Relaxed surfaces of InNCo3 (Pm-3m)

Miller indices refer to the conventional cell with roughly a = 3.9 Å. A slab's termination, or an adsorbate's site, needn't be the most stable one. Unless it was free, the lattice is the bulk crystal's, which may come from another functional.

A (100) slab (9 Co, 3 In and 3 N atoms, net moment 11.1 μB), relaxed in r2SCAN with the first 5 atoms held:
15
Lattice="3.821 0 0 0 3.821 0 0 0 23.8925" pbc="T T F"
In 0 0 10.991
Co 1.911 1.911 10.991
Co 1.911 0 12.902
Co 0 1.911 12.902
N 1.911 1.911 12.902
In 0 0 6.918
Co 1.911 1.911 7.277
Co 1.911 0 9.069
Co 0 1.911 9.069
N 1.911 1.911 9.097
In 0 0 14.822
Co 1.911 1.911 14.824
Co 1.911 0 16.664
Co 0 1.911 16.664
N 1.911 1.911 16.762

A (111) slab (30 Co, 10 In and 10 N atoms, net moment 41.1 μB), relaxed in r2SCAN:
50
Lattice="5.4037 0 0 0 9.3595 0 0 0 25.3703" pbc="T T F"
N 0 0.007 7.302
In 0 3.157 7.965
In 2.702 7.774 8.003
Co 1.302 0.766 8.284
Co 4.101 0.766 8.284
Co 0 7.869 8.297
Co 2.702 3.188 8.382
Co 1.435 5.407 8.382
Co 3.969 5.407 8.382
N 2.702 1.528 9.348
N 0 6.259 9.331
In 0 0.002 10.502
Co 1.345 2.346 10.471
Co 4.059 2.346 10.471
Co 0 4.68 10.484
Co 1.36 7.018 10.468
Co 4.044 7.018 10.468
Co 2.702 9.348 10.459
In 2.702 4.674 10.564
N 0 3.126 11.543
N 2.702 7.796 11.546
Co 0 1.56 12.685
In 2.702 1.56 12.685
Co 1.345 3.894 12.698
Co 4.059 3.894 12.698
In 0 6.24 12.685
Co 2.702 6.24 12.685
Co 1.345 8.585 12.672
Co 4.059 8.585 12.672
N 2.702 4.683 13.824
N 0 9.354 13.827
In 2.702 7.805 14.807
Co 1.345 0.773 14.9
Co 4.059 0.773 14.9
In 0 3.118 14.869
Co 2.702 3.132 14.911
Co 1.36 5.461 14.902
Co 4.044 5.461 14.902
Co 0 7.799 14.886
N 2.702 1.592 16.022
N 0 6.22 16.04
Co 1.435 7.072 16.988
Co 3.969 7.072 16.988
Co 2.702 9.291 16.989
Co 1.302 2.354 17.086
Co 4.101 2.354 17.086
Co 0 4.61 17.073
In 2.702 4.706 17.368
In 0 9.323 17.406
N 0 3.112 18.068

A (310) slab (54 Co, 18 In and 18 N atoms, net moment 70.4 μB), relaxed in r2SCAN:
90
Lattice="7.642 0 0 0 12.0831 0 0 0 25.2148" pbc="T T F"
In 0.357 4.697 7.449
In 3.464 4.697 7.449
Co 5.732 5.844 7.532
Co 1.911 0.577 7.602
N 5.732 10.702 7.783
N 1.911 10.752 7.753
Co 3.857 10.856 7.866
Co 7.606 10.856 7.866
Co 5.732 3.618 8.413
Co 1.911 9.01 8.424
In 4.119 1.429 8.549
In 7.344 1.429 8.549
Co 1.911 2.877 8.486
Co 5.732 9.011 8.457
N 5.732 7.17 8.866
Co 0.014 7.147 9.006
Co 3.807 7.147 9.006
N 1.911 7.21 8.957
Co 5.732 11.482 9.492
Co 1.911 5.43 9.635
Co 1.911 11.425 9.573
Co 5.732 5.519 9.858
Co 0.01 3.625 10.218
N 1.911 3.621 10.216
Co 3.811 3.625 10.218
In 0.002 9.608 10.184
In 3.819 9.608 10.184
N 5.732 3.703 10.268
Co 5.732 1.831 10.715
Co 1.911 1.803 10.766
Co 1.911 7.838 10.798
Co 5.732 7.863 10.789
N 1.911 0.003 11.318
Co 3.833 0.003 11.335
N 5.732 0.033 11.312
Co 7.63 0.003 11.335
In 0.032 6.039 11.456
In 3.789 6.039 11.456
Co 1.911 10.268 11.992
Co 5.732 10.279 11.953
Co 1.911 4.208 12.06
Co 5.732 4.208 12.095
In 0 2.417 12.607
In 3.821 2.417 12.607
Co 0 8.458 12.607
N 1.911 8.454 12.614
Co 3.821 8.458 12.607
N 5.732 8.462 12.601
Co 1.911 0.625 13.12
Co 5.732 0.625 13.155
Co 5.732 6.648 13.223
Co 1.911 6.637 13.262
In 3.853 10.878 13.758
In 7.61 10.878 13.758
Co 0.012 4.831 13.88
N 1.911 4.8 13.903
Co 3.809 4.831 13.88
N 5.732 4.83 13.897
Co 5.732 3.03 14.449
Co 1.911 9.053 14.426
Co 5.732 9.078 14.416
Co 1.911 3.002 14.5
N 1.911 1.13 14.947
Co 3.831 1.208 14.997
N 5.732 1.212 14.998
Co 7.632 1.208 14.997
In 3.823 7.308 15.031
In 7.64 7.308 15.031
Co 1.911 11.397 15.357
Co 5.732 5.492 15.641
Co 5.732 11.486 15.58
Co 1.911 5.434 15.723
Co 3.835 9.769 16.209
Co 7.628 9.769 16.209
N 1.911 9.746 16.348
N 5.732 9.707 16.258
Co 5.732 1.956 16.729
In 0.298 3.404 16.666
In 3.523 3.404 16.666
Co 1.911 1.215 16.802
Co 1.911 7.906 16.757
Co 5.732 7.906 16.79
Co 0.036 6.06 17.349
Co 3.785 6.06 17.349
N 1.911 6.215 17.432
N 5.732 6.164 17.462
Co 5.732 4.257 17.613
Co 1.911 11.072 17.683
In 4.178 0.136 17.766
In 7.285 0.136 17.766

A (211) slab (42 Co, 14 In and 14 N atoms, net moment 56 μB), relaxed in r2SCAN with the first 24 atoms held:
70
Lattice="5.4037 0 0 0 13.2363 0 0 0 25.2594" pbc="T T F"
Co 1.351 0 11.07
Co 4.053 0 11.07
Co 1.351 6.618 11.07
Co 4.053 6.618 11.07
Co 0 2.206 11.85
In 2.702 2.206 11.85
N 2.702 5.515 11.85
Co 0 8.824 11.85
In 2.702 8.824 11.85
N 2.702 12.133 11.85
Co 1.351 4.412 12.63
Co 4.053 4.412 12.63
Co 1.351 11.03 12.63
Co 4.053 11.03 12.63
In 0 0 13.41
Co 2.702 0 13.41
N 0 3.309 13.41
In 0 6.618 13.41
Co 2.702 6.618 13.41
N 0 9.927 13.41
Co 1.351 2.206 14.19
Co 4.053 2.206 14.19
Co 1.351 8.824 14.19
Co 4.053 8.824 14.19
In 0 2.264 6.947
Co 2.702 2.471 7.22
N 0 11.942 7.336
Co 1.291 4.461 8.082
Co 4.113 4.461 8.082
Co 1.336 11.075 8.112
Co 4.068 11.075 8.112
In 2.702 6.702 8.32
In 2.702 0.05 8.478
N 2.702 9.932 8.684
Co 0 13.133 8.734
N 2.702 3.424 8.818
Co 0 6.501 8.771
Co 1.352 2.159 9.479
Co 4.052 2.159 9.479
Co 1.427 8.789 9.501
Co 3.977 8.789 9.501
N 0 7.748 10.221
N 0 1.087 10.254
In 0 4.382 10.338
In 0 10.979 10.342
Co 2.702 11.005 10.314
Co 2.702 4.404 10.374
Co 0 4.409 14.927
In 2.702 4.437 14.932
In 2.702 11.075 14.887
N 2.702 1.08 15.013
N 2.702 7.731 15.005
Co 0 11.022 14.956
Co 1.289 0.016 15.765
Co 4.115 0.016 15.765
Co 1.352 6.656 15.775
Co 4.052 6.656 15.775
Co 2.702 2.281 16.519
N 0 5.459 16.472
Co 2.702 8.948 16.483
N 0 12.134 16.606
In 0 2.155 16.709
In 0 8.798 16.955
Co 1.403 11 17.092
Co 4 11 17.092
Co 1.383 4.385 17.238
Co 4.021 4.385 17.238
N 2.702 3.4 17.937
Co 0 6.442 18.036
In 2.702 6.679 18.361
